Relaxed structures: Ir(001) on ZrSiO4(101) (zircon structure)

The metal film is strained to fit the substrate, and the learned potential PET-MAD placed it. DFT then relaxed the substrate's upper half and the film's two nearest planes, with the rest of the film rigid.

The strained film alone (32 Ir atoms), relaxed in r2SCAN+rVV10:
32
Lattice="5.5476 0 0 2.3219 10.616 0 0 0 26.265" pbc="T T F"
Ir 0.346 1.328 14.727
Ir 3.116 1.337 14.726
Ir 1.669 3.729 14.985
Ir 4.441 3.747 14.989
Ir 1.515 6.639 15.031
Ir 4.292 6.635 15.031
Ir 4.13 9.549 14.986
Ir 6.906 9.539 14.989
Ir 2.948 5.296 16.793
Ir 5.717 5.3 16.799
Ir 2.862 7.978 16.795
Ir 5.635 7.977 16.797
Ir 0.419 0.004 16.929
Ir 3.194 0.004 16.927
Ir 3.061 2.656 16.928
Ir 5.833 2.657 16.929
Ir 1.74 1.33 18.779
Ir 4.514 1.33 18.779
Ir 1.627 3.984 18.779
Ir 4.401 3.984 18.779
Ir 1.514 6.638 18.779
Ir 4.288 6.638 18.779
Ir 4.175 9.292 18.779
Ir 6.949 9.292 18.779
Ir 0.41 0.003 20.696
Ir 3.184 0.003 20.696
Ir 3.071 2.657 20.696
Ir 5.845 2.657 20.696
Ir 2.958 5.311 20.696
Ir 5.732 5.311 20.696
Ir 2.845 7.965 20.696
Ir 5.619 7.965 20.696

The substrate's slab alone (32 O, 8 Si and 8 Zr atoms), relaxed in r2SCAN+rVV10:
48
Lattice="5.5476 0 0 2.3219 10.616 0 0 0 26.265" pbc="T T F"
O 4.968 -0.001 5.5
O 1.8 3.21 5.5
O 3.356 5.307 5.5
O 5.735 8.518 5.5
Zr 0.808 1.458 5.588
Zr 4.743 6.766 5.588
O 4.733 2.661 5.89
O 3.12 7.969 5.89
Si 2.102 4.612 6.243
Si 6.037 9.92 6.243
O 2.374 0.297 6.271
O 6.309 5.605 6.271
Si 4.793 2.615 7.475
Si 3.18 7.923 7.475
O 0.576 1.629 7.636
O 4.511 6.937 7.636
O 2.226 4.519 7.909
O 6.161 9.827 7.909
O 3.516 2.037 8.271
O 4.976 4.005 8.271
O 1.903 7.345 8.271
O 3.363 9.313 8.271
Zr 2.096 0.502 8.592
Zr 6.031 5.811 8.592
Zr 3.175 3.815 9.66
Zr 7.11 9.123 9.66
O 0.327 0.287 9.989
O 1.787 2.258 9.989
O 4.261 5.596 9.989
O 5.722 7.566 9.989
O 1.461 5.085 10.377
O 5.396 10.393 10.377
O 4.717 2.672 10.63
O 3.104 7.98 10.63
Si 0.501 1.685 10.777
Si 4.436 6.993 10.777
O 2.923 4.001 12.004
O 6.858 9.309 12.004
Si 1.589 4.991 12.053
Si 5.523 10.299 12.053
O 0.568 1.635 12.363
O 4.503 6.943 12.363
Zr 4.494 2.837 12.671
Zr 2.881 8.145 12.671
O 3.501 1.086 12.787
O 5.88 4.296 12.787
O 1.888 6.394 12.787
O 4.267 9.604 12.787

The strained film alone (32 Ir atoms), relaxed in r2SCAN+rVV10:
32
Lattice="5.5476 0 0 2.3219 10.616 0 0 0 26.265" pbc="T T F"
Ir 0.616 1.683 15.158
Ir 3.39 1.683 15.158
Ir 3.277 4.337 15.158
Ir 6.051 4.337 15.158
Ir 3.164 6.991 15.158
Ir 5.938 6.991 15.158
Ir 3.051 9.645 15.158
Ir 5.825 9.645 15.158
Ir 2.06 0.356 16.983
Ir 4.834 0.356 16.983
Ir 1.947 3.01 16.983
Ir 4.721 3.01 16.983
Ir 1.834 5.664 16.983
Ir 4.608 5.664 16.983
Ir 4.495 8.318 16.983
Ir 7.269 8.318 16.983
Ir 0.617 1.683 18.919
Ir 3.391 1.683 18.919
Ir 3.278 4.338 18.919
Ir 6.052 4.338 18.919
Ir 3.165 6.992 18.919
Ir 5.939 6.992 18.919
Ir 3.052 9.646 18.919
Ir 5.826 9.646 18.919
Ir 2.061 0.356 20.836
Ir 4.835 0.356 20.836
Ir 1.948 3.01 20.836
Ir 4.722 3.01 20.836
Ir 1.835 5.665 20.836
Ir 4.609 5.665 20.836
Ir 4.496 8.319 20.836
Ir 7.269 8.319 20.836
